Relaxed surfaces of ThBi2O4Te (P4/mmm)

Miller indices refer to the conventional cell with roughly a = 4.0 Å, c = 9.1 Å. A slab's termination, or an adsorbate's site, needn't be the most stable one. Unless it was free, the lattice is the bulk crystal's, which may come from another functional.

A (001) slab (8 Bi, 16 O, 4 Te and 4 Th atoms), relaxed in r2SCAN+rVV10:
32
Lattice="3.9692 0 0 0 7.9385 0 0 0 33.9465" pbc="T T F"
Te 0 0 7.963
Bi 1.985 1.78 9.724
Bi 1.985 6.159 9.724
O 1.985 0 11.019
O 0 1.929 11.006
O 1.985 3.969 10.954
O 0 6.01 11.006
Th 0 3.969 12.271
Th 0 0 12.493
O 1.985 3.969 13.745
O 1.985 0 13.779
O 0 2.01 13.775
O 0 5.928 13.775
Bi 1.985 2.067 15.005
Bi 1.985 5.872 15.005
Te 0 3.969 16.923
Te 0 0 17.024
Bi 1.985 1.903 18.942
Bi 1.985 6.036 18.942
O 1.985 0 20.201
O 0 1.959 20.172
O 1.985 3.969 20.168
O 0 5.979 20.172
Th 0 3.969 21.454
Th 0 0 21.676
O 0 2.041 22.941
O 1.985 3.969 22.928
O 0 5.898 22.941
O 1.985 0 22.992
Bi 1.985 2.19 24.222
Bi 1.985 5.749 24.222
Te 0 3.969 25.984

A (001) slab (4 Bi, 8 O, 2 Te and 2 Th atoms), relaxed in r2SCAN+rVV10 with the first 6 atoms held:
16
Lattice="3.9692 0 0 0 3.9692 0 0 0 31.9859" pbc="T T F"
Bi 1.985 1.985 13.052
Te 0 0 15.013
Bi 1.985 1.985 16.973
O 1.985 0 18.21
O 0 1.985 18.21
Th 0 0 19.594
Bi 1.985 1.985 7.854
O 1.985 0 8.957
O 0 1.985 8.957
Th 0 0 10.442
O 1.985 0 11.742
O 0 1.985 11.742
O 1.985 0 20.919
O 0 1.985 20.919
Bi 1.985 1.985 22.223
Te 0 0 24.2

A (102) slab (8 Bi, 16 O, 4 Te and 4 Th atoms), relaxed in r2SCAN+rVV10:
32
Lattice="3.9692 0 0 0 12.1237 0 0 0 26.4334" pbc="T T F"
O 1.985 5.973 7.992
O 0 9.16 8.171
Bi 1.985 3.759 8.594
Te 0 1.008 8.728
Th 0 6.946 8.796
Bi 1.985 10.055 9.032
O 0 4.6 9.355
O 1.985 8.003 9.781
O 1.985 3.363 10.748
Bi 1.985 1.129 11.18
O 0 6.736 11.164
Te 0 10.422 11.584
Th 0 4.372 11.832
Bi 1.985 7.576 12.03
O 0 2.046 12.267
O 1.985 5.426 12.566
O 1.985 0.629 13.867
O 0 4.009 14.167
Bi 1.985 10.603 14.404
Th 0 1.682 14.602
Te 0 7.756 14.849
Bi 1.985 4.925 15.253
O 0 11.442 15.269
O 1.985 2.691 15.686
O 1.985 10.175 16.653
O 0 1.454 17.078
Bi 1.985 8.123 17.401
Th 0 11.232 17.638
Te 0 5.046 17.706
Bi 1.985 2.295 17.84
O 0 9.018 18.262
O 1.985 0.081 18.442

A (103) slab (20 Bi, 40 O, 10 Te and 10 Th atoms), relaxed in r2SCAN+rVV10:
80
Lattice="7.9385 0 0 0 15.0253 0 0 0 27.7233" pbc="T T F"
Te 0 2.94 7.898
O 1.965 7.914 8.106
O 5.973 7.914 8.106
Bi 1.904 5.621 8.249
Bi 6.034 5.621 8.249
O 3.969 10.983 8.932
O 0 11.04 8.95
O 0 6.342 9.074
O 3.969 6.251 9.078
Th 3.969 8.65 9.06
Th 0 8.761 9.084
Bi 2.03 11.706 9.96
Bi 5.908 11.706 9.96
Te 3.969 14.826 10.159
O 1.969 4.933 10.27
O 5.97 4.933 10.27
O 1.996 9.548 10.26
O 5.942 9.548 10.26
Te 0 14.799 10.271
Bi 1.844 2.173 10.501
Bi 6.094 2.173 10.501
O 0 7.979 11.338
O 3.969 7.976 11.334
Th 3.969 5.512 11.443
Th 0 5.528 11.481
O 0 3.161 11.595
O 3.969 3.224 11.569
Bi 1.992 8.656 12.372
Bi 5.946 8.656 12.372
Te 0 11.506 12.543
Te 3.969 11.522 12.51
O 1.975 6.425 12.568
O 5.964 6.425 12.568
O 1.958 1.572 12.784
O 5.98 1.572 12.784
Bi 1.975 14.362 12.919
Bi 5.963 14.362 12.919
Th 3.969 2.452 13.778
O 0 4.853 13.771
O 3.969 4.883 13.767
Th 0 2.433 13.945
O 0 0.002 13.956
O 3.969 0.033 13.953
Bi 1.994 5.549 14.804
Bi 5.944 5.549 14.804
O 2.011 3.314 14.94
O 5.927 3.314 14.94
Te 0 8.388 15.213
Te 3.969 8.405 15.18
O 1.995 13.486 15.156
O 5.944 13.486 15.156
Bi 1.977 11.255 15.352
Bi 5.962 11.255 15.352
O 3.969 1.725 16.128
O 0 1.662 16.154
Th 3.969 14.383 16.242
Th 0 14.398 16.281
O 0 11.935 16.389
O 3.969 11.932 16.386
Bi 2.125 2.712 17.223
Bi 5.814 2.712 17.223
Te 3.969 5.111 17.453
O 1.973 10.362 17.463
O 5.965 10.362 17.463
O 2 14.978 17.453
O 5.938 14.978 17.453
Te 0 5.085 17.564
Bi 1.939 8.204 17.764
Bi 6 8.204 17.764
Th 3.969 11.149 18.639
O 3.969 13.568 18.649
O 0 13.659 18.646
Th 0 11.26 18.663
O 0 8.928 18.791
O 3.969 8.871 18.773
Bi 2.065 14.289 19.475
Bi 5.873 14.289 19.475
O 2.004 11.996 19.618
O 5.934 11.996 19.618
Te 3.969 1.945 19.825
